Relaxed surfaces of OsRuIr4Zn2Ga4Ge4 (Pnn2)

Miller indices refer to the conventional cell with roughly a = 5.8 Å, b = 5.8 Å, c = 14.2 Å. A slab's termination, or an adsorbate's site, needn't be the most stable one. Unless it was free, the lattice is the bulk crystal's, which may come from another functional.

A (103) slab (24 Ga, 24 Ge, 24 Ir, 6 Os, 6 Ru and 12 Zn atoms), relaxed in r2SCAN with the first 40 atoms held:
96
Lattice="5.7825 0 0 0 22.5879 0 0 0 25.4344" pbc="T T F"
Ge 1.031 3.763 10.672
Ge 1.86 15.057 10.672
Ga 2.037 6.458 10.895
Ga 4.916 10.539 10.855
Ga 0.855 17.752 10.895
Ga 3.758 21.833 10.855
Ge 4.648 2.013 11.144
Ge 4.026 13.307 11.144
Zn 1.533 9.197 11.47
Zn 1.359 20.491 11.47
Ge 4.751 5.232 11.865
Ge 3.922 16.526 11.865
Ir 0 0.002 12.168
Ir 2.891 3.725 12.219
Ir 2.891 11.296 12.168
Ir 0 15.019 12.219
Ir 0 7.34 12.403
Ir 2.891 18.634 12.403
Ga 2.024 1.443 12.64
Ga 0.867 12.736 12.64
Ru 0 3.094 12.996
Ga 3.746 8.997 12.957
Ru 2.891 14.388 12.996
Ga 4.928 20.291 12.957
Os 2.891 6.707 13.182
Os 0 18.001 13.182
Ir 0 10.409 13.26
Ir 2.891 21.702 13.26
Ge 1.135 5.128 13.674
Ge 1.756 16.422 13.674
Zn 4.424 1.115 14.08
Zn 4.25 12.409 14.08
Ge 1.031 8.298 14.357
Ge 1.86 19.592 14.357
Ga 3.758 3.78 14.539
Ga 4.916 15.074 14.539
Ga 2.037 10.994 14.58
Ga 0.855 22.288 14.58
Ge 4.648 6.549 14.828
Ge 4.026 17.843 14.828
Ga 1.536 1.03 7.455
Ga 1.355 12.324 7.455
Ge 4.411 8.461 7.816
Ge 4.263 19.755 7.816
Zn 1.583 4.537 8.095
Zn 1.308 15.831 8.095
Ge 4.715 0.579 8.172
Ge 3.959 11.873 8.172
Ir 2.99 6.681 8.613
Ir 0.06 10.416 8.589
Ir 5.684 17.975 8.613
Ir 2.832 21.71 8.589
Ir 0.033 2.615 8.827
Ga 3.986 4.386 8.787
Ga 1.054 8.129 8.769
Ir 2.859 13.909 8.827
Ga 4.688 15.68 8.787
Ga 1.837 19.423 8.769
Ru 2.938 9.801 9.296
Ru 5.736 21.095 9.296
Os 2.943 2.133 9.377
Os 5.73 13.427 9.377
Ir 0.026 5.869 9.613
Ir 2.865 17.163 9.613
Ge 1.165 0.531 10.04
Ge 1.726 11.825 10.04
Zn 4.298 7.859 10.455
Zn 4.376 19.153 10.455
Zn 1.214 2.426 15.142
Zn 1.677 13.72 15.142
Ge 4.711 9.852 15.485
Ge 3.963 21.146 15.485
Ir 5.736 4.551 15.835
Ir 2.938 15.845 15.835
Ir 2.854 8.248 15.919
Ir 0.037 19.542 15.919
Ir 2.827 0.634 16.099
Ir 0.064 11.928 16.099
Ru 5.727 7.766 16.647
Ru 2.947 19.06 16.647
Ga 1.789 6.019 16.694
Ga 1.102 17.313 16.694
Ga 4.705 2.25 16.85
Ir 2.772 3.709 16.791
Ga 3.968 13.544 16.85
Ir 0.119 15.003 16.791
Os 2.939 11.242 16.852
Os 5.735 22.536 16.852
Ge 1.129 9.749 17.324
Ge 1.763 21.042 17.324
Zn 4.215 5.794 17.433
Zn 4.459 17.088 17.433
Ge 1.45 1.871 17.758
Ge 1.441 13.165 17.758
Ga 4.145 9.282 17.994
Ga 4.529 20.576 17.994

A (010) slab (16 Ga, 16 Ge, 16 Ir, 4 Os, 4 Ru and 8 Zn atoms), relaxed in r2SCAN:
64
Lattice="5.8436 0 0 0 14.2436 0 0 0 26.1588" pbc="T T F"
Zn 3.712 4.665 7.304
Ge 0.603 7.108 7.828
Ge 3.557 8.53 7.798
Ga 4.953 2.46 8.013
Ga 1.982 12.853 8.05
Ir 2.706 6.355 8.73
Ir 3.05 0.92 8.796
Ir 5.694 4.909 8.795
Ru 5.634 9.27 8.8
Ir 2.921 10.655 8.849
Os 0.336 0.366 8.873
Ga 4.413 12.79 9.138
Ga 1.345 2.819 9.39
Ge 4.749 7.082 9.873
Ge 1.858 8.656 9.944
Zn 0.825 11.474 9.981
Zn 3.634 4.21 10.121
Ge 4.826 1.285 10.634
Ga 1.26 5.43 10.704
Ge 1.921 0.042 10.77
Ga 4.425 10.411 10.773
Ru 2.806 2.23 11.594
Ir 5.718 3.444 11.561
Os 2.781 7.143 11.639
Ir 2.813 12.139 11.628
Ir 5.728 13.254 11.616
Ir 5.706 8.462 11.668
Ga 4.414 5.485 12.452
Ga 1.416 10.182 12.498
Ge 3.778 14.166 12.789
Ge 0.818 1.54 12.88
Zn 1.909 4.311 12.945
Zn 4.831 11.433 13.214
Ge 3.74 8.662 13.279
Ge 0.856 7.044 13.37
Ga 4.337 3.06 13.66
Ga 1.492 12.607 13.707
Os 5.703 0.021 14.52
Ir 2.785 1.34 14.491
Ir 5.735 5.017 14.531
Ir 2.807 6.132 14.543
Ru 5.728 9.352 14.565
Ir 2.796 10.566 14.598
Ga 1.503 3.289 15.386
Ge 4.842 7.164 15.389
Ge 1.904 8.407 15.524
Ga 4.182 12.552 15.455
Zn 0.712 11.332 16.038
Ge 4.78 1.534 16.215
Zn 3.747 4.352 16.178
Ge 1.827 14.204 16.286
Ga 4.267 9.941 16.769
Ga 1.491 5.669 17.021
Ir 5.843 3.533 17.31
Os 3.258 7.488 17.285
Ru 2.712 2.149 17.359
Ir 0.128 8.041 17.363
Ir 2.772 12.031 17.363
Ir 5.628 13.477 17.429
Ga 4.904 5.731 18.109
Ga 2.031 9.581 18.146
Ge 3.525 14.23 18.331
Ge 0.635 1.408 18.361
Zn 0.79 11.787 18.855

A (103) slab (24 Ga, 24 Ge, 24 Ir, 6 Os, 6 Ru and 12 Zn atoms), relaxed in r2SCAN with the first 38 atoms held:
96
Lattice="5.7825 0 0 0 22.5879 0 0 0 25.2261" pbc="T T F"
Ga 2.037 1.923 10.646
Ga 4.916 6.003 10.606
Ga 0.855 13.217 10.646
Ga 3.758 17.297 10.606
Ge 4.026 8.772 10.895
Ge 4.648 20.066 10.895
Zn 1.533 4.661 11.222
Zn 1.359 15.955 11.222
Ge 4.751 0.696 11.617
Ge 3.922 11.99 11.617
Ir 2.891 6.761 11.919
Ir 0 18.055 11.919
Ir 0 10.484 11.971
Ir 2.891 21.778 11.971
Ir 0 2.805 12.154
Ir 2.891 14.099 12.154
Ga 0.867 8.201 12.392
Ga 2.024 19.495 12.392
Ga 3.746 4.462 12.709
Ru 2.891 9.852 12.748
Ga 4.928 15.756 12.709
Ru 0 21.146 12.748
Os 2.891 2.172 12.934
Os 0 13.466 12.934
Ir 0 5.873 13.012
Ir 2.891 17.167 13.012
Ge 1.135 0.593 13.426
Ge 1.756 11.887 13.426
Zn 4.25 7.873 13.831
Zn 4.424 19.167 13.831
Ge 1.031 3.763 14.108
Ge 1.86 15.057 14.108
Ga 2.037 6.458 14.331
Ga 4.916 10.539 14.291
Ga 0.855 17.752 14.331
Ga 3.758 21.833 14.291
Ge 4.648 2.013 14.58
Ge 4.026 13.307 14.58
Ge 4.381 3.918 7.532
Ge 4.293 15.212 7.532
Zn 1.544 0.018 7.802
Zn 1.347 11.312 7.802
Ge 4.123 7.449 8.053
Ge 4.551 18.743 8.053
Ir 2.974 2.147 8.365
Ir 5.7 13.441 8.365
Ir 0.06 5.817 8.451
Ir 2.831 17.111 8.451
Ga 1.029 3.558 8.553
Ir 2.948 9.489 8.623
Ga 4.767 11.163 8.564
Ga 1.862 14.852 8.553
Ir 5.725 20.783 8.623
Ga 3.907 22.457 8.564
Ru 2.925 5.233 9.038
Ru 5.749 16.527 9.038
Os 5.773 8.911 9.211
Os 2.901 20.205 9.211
Ir 0.011 1.282 9.405
Ir 2.88 12.576 9.405
Ge 1.804 7.324 9.495
Ge 1.087 18.618 9.495
Zn 4.335 3.325 10.167
Zn 4.339 14.618 10.167
Ge 1.785 10.533 10.42
Ge 1.106 21.827 10.42
Zn 1.724 9.158 14.944
Zn 1.167 20.452 14.944
Ge 4.756 5.349 15.22
Ge 3.917 16.643 15.22
Ir 5.72 0.035 15.609
Ga 2.098 1.472 15.597
Ir 2.935 3.784 15.575
Ir 2.954 11.329 15.609
Ga 0.793 12.766 15.597
Ir 5.738 15.078 15.575
Ir 0.089 7.388 15.898
Ir 2.802 18.682 15.898
Ru 0.02 3.032 16.559
Os 2.949 6.692 16.625
Ga 4.019 9.01 16.6
Ir 0.216 10.529 16.64
Ru 2.871 14.326 16.559
Os 5.725 17.986 16.625
Ga 4.655 20.304 16.6
Ir 2.676 21.823 16.64
Ge 1.161 5.139 17.034
Ge 1.73 16.433 17.034
Zn 4.118 1.24 17.366
Zn 4.556 12.534 17.366
Ge 1.42 8.55 17.603
Ge 1.471 19.844 17.603
Ga 4.111 4.681 17.721
Ga 4.562 15.975 17.721
Ga 1.036 0.932 17.803
Ga 1.855 12.226 17.803

A (013) slab (24 Ga, 24 Ge, 24 Ir, 6 Os, 6 Ru and 12 Zn atoms), relaxed in r2SCAN with the first 38 atoms held:
96
Lattice="5.8436 0 0 0 22.4459 0 0 0 25.3159" pbc="T T F"
Ge 4.928 4.038 10.767
Ge 3.837 15.261 10.767
Zn 2.069 8.385 10.879
Zn 0.853 19.608 10.879
Ge 3.868 1.431 11.006
Ge 4.897 12.654 11.006
Ga 1.416 5.691 11.379
Ga 1.506 16.914 11.379
Ga 4.557 9.587 11.549
Ga 4.208 20.81 11.549
Ru 2.922 3.641 12.072
Ru 0 14.864 12.072
Ge 0.915 2.283 12.207
Ge 2.007 13.506 12.207
Os 0 0.052 12.257
Ir 0 7.597 12.335
Os 2.922 11.275 12.257
Ir 2.922 18.82 12.335
Zn 3.774 6.016 12.824
Zn 4.991 17.239 12.824
Ir 2.922 0.771 13.133
Ir 0 4.47 13.082
Ir 0 11.994 13.133
Ir 2.922 15.693 13.082
Ir 2.922 8.403 13.316
Ir 0 19.626 13.316
Ge 0.946 9.779 13.367
Ge 1.976 21.002 13.367
Ga 4.428 2.561 13.948
Ga 4.338 13.784 13.948
Ga 1.286 6.439 14.134
Ga 1.635 17.662 14.134
Ge 3.837 10.791 14.436
Ge 4.928 22.014 14.436
Zn 2.069 3.916 14.549
Zn 0.853 15.139 14.549
Ge 4.897 8.185 14.675
Ge 3.868 19.408 14.675
Zn 1.237 2.482 7.384
Zn 1.685 13.705 7.384
Ge 4.333 6.287 7.68
Ge 4.433 17.51 7.68
Ga 4.311 2.666 7.826
Ga 4.454 13.889 7.826
Ga 1.559 10.272 7.855
Ga 1.363 21.495 7.855
Os 5.821 4.474 8.544
Ru 2.929 8.14 8.474
Os 2.944 15.697 8.544
Ru 5.836 19.363 8.474
Ge 1.057 6.696 8.558
Zn 4.026 10.503 8.609
Ge 1.865 17.919 8.558
Zn 4.74 21.726 8.609
Ir 2.829 0.93 8.693
Ir 0.093 12.153 8.693
Ir 0.084 8.937 9.402
Ir 2.838 20.16 9.402
Ir 2.953 5.293 9.527
Ir 5.813 16.516 9.527
Ir 0.012 1.685 9.729
Ir 2.91 12.908 9.729
Ge 2.005 3.077 9.754
Ge 0.917 14.3 9.754
Ga 4.423 7.139 10.315
Ga 4.342 18.362 10.315
Ga 1.329 10.905 10.466
Ga 1.593 22.128 10.466
Ga 1.356 1.184 14.918
Ga 1.566 12.407 14.918
Ga 4.576 5.103 15.239
Ga 4.19 16.326 15.239
Ru 0.009 10.38 15.726
Ru 2.913 21.603 15.726
Ir 0.048 3.076 15.99
Os 2.884 6.807 16.033
Ir 2.873 14.299 15.99
Os 0.038 18.03 16.033
Ge 1.885 8.98 16.33
Ge 1.036 20.203 16.33
Ir 5.811 7.379 16.706
Ir 2.868 11.19 16.673
Ir 2.955 18.602 16.706
Ir 0.054 22.413 16.673
Zn 4.023 1.54 16.869
Ir 2.992 3.839 16.887
Ge 1.044 5.216 16.878
Zn 4.743 12.763 16.869
Ir 5.774 15.061 16.887
Ge 1.878 16.439 16.878
Ga 4.314 9.264 17.373
Ga 4.452 20.487 17.373
Ga 1.582 1.755 17.511
Ga 1.34 12.978 17.511
Ge 4.154 5.777 17.952
Ge 4.611 17 17.952

A (102) slab (24 Ga, 24 Ge, 24 Ir, 6 Os, 6 Ru and 12 Zn atoms), relaxed in r2SCAN with the first 44 atoms held:
96
Lattice="5.7825 0 0 0 18.4248 0 0 0 28.7491" pbc="T T F"
Zn 4.424 5.344 11.521
Ga 0.855 3.857 11.728
Ir 2.891 15.702 11.683
Os 2.891 11.003 11.76
Ge 1.135 9.357 11.926
Ga 3.746 13.291 11.997
Ge 3.922 2.461 12.433
Ga 0.867 17.019 12.434
Ir 0 0.914 12.478
Ga 3.758 7.863 12.504
Ir 0 14.614 12.576
Zn 1.359 6.425 12.839
Ru 2.891 0.14 13.113
Ge 1.031 12.327 13.229
Ge 4.648 10.518 13.341
Ir 2.891 4.42 13.381
Zn 4.25 16.409 13.78
Ir 0 8.343 13.942
Os 0 3.644 14.018
Ga 2.037 14.923 13.986
Ge 1.756 1.998 14.185
Ga 4.928 5.932 14.256
Ga 2.024 9.66 14.693
Ir 2.891 11.98 14.737
Ge 4.751 13.527 14.692
Ga 4.916 0.504 14.763
Ir 2.891 7.255 14.835
Zn 1.533 17.491 15.098
Ru 0 11.206 15.372
Ge 1.86 4.968 15.488
Ge 4.026 3.159 15.6
Ir 0 15.486 15.64
Zn 4.424 9.05 16.038
Ir 2.891 0.984 16.201
Ga 0.855 7.564 16.245
Os 2.891 14.71 16.277
Ge 1.135 13.064 16.443
Ga 3.746 16.998 16.515
Ga 0.867 2.301 16.952
Ir 0 4.621 16.996
Ge 3.922 6.168 16.95
Ga 3.758 11.57 17.022
Ir 0 18.321 17.094
Zn 1.359 10.132 17.356
Ga 1.325 17.766 7.305
Ga 0.963 13.337 7.702
Ge 3.929 16.931 7.889
Ir 0.144 15.631 8.13
Ir 0.215 10.981 8.285
Zn 1.345 2.516 8.589
Ru 2.9 14.787 8.688
Ge 1.094 8.846 8.821
Ir 2.966 0.5 8.927
Ge 4.413 6.509 9.022
Zn 4.516 12.899 9
Ga 4.706 2.309 9.167
Os 0.035 0.032 9.41
Ir 5.738 4.553 9.516
Ga 2.146 11.788 9.517
Ge 1.751 16.684 9.715
Ga 1.945 5.85 10.049
Ge 4.623 9.87 10.049
Ir 2.927 8.126 10.229
Ga 4.869 15.268 10.278
Ir 2.885 3.496 10.362
Zn 1.362 13.913 10.563
Ru 0.054 7.495 10.779
Ge 1.816 1.263 10.944
Ge 4.093 17.943 11.068
Ir 5.761 11.747 11.177
Ru 2.885 3.865 17.601
Ge 1.07 15.984 17.741
Ge 4.602 14.243 17.887
Ir 2.976 8.13 18.004
Zn 4.135 1.602 18.308
Ir 5.759 12.106 18.442
Ga 2.009 0.153 18.469
Os 0.097 7.496 18.568
Ge 1.758 5.719 18.844
Ga 4.843 9.74 18.91
Ge 4.704 17.312 19.144
Ga 5.094 3.723 19.209
Ir 2.833 11.066 19.251
Ir 2.875 15.602 19.295
Ga 1.789 13.313 19.649
Zn 1.847 2.559 19.892
Ge 1.583 9.066 19.853
Ru 5.777 15.097 19.884
Ge 4.145 6.704 20.013
Ir 0.064 0.847 20.057
Zn 4.248 13.019 20.277
Ir 3.228 4.588 20.506
Os 3.056 0.006 20.643
Ge 1.124 17.028 20.898
Ga 4.07 2.273 21.186
Ga 4.156 16.254 21.497
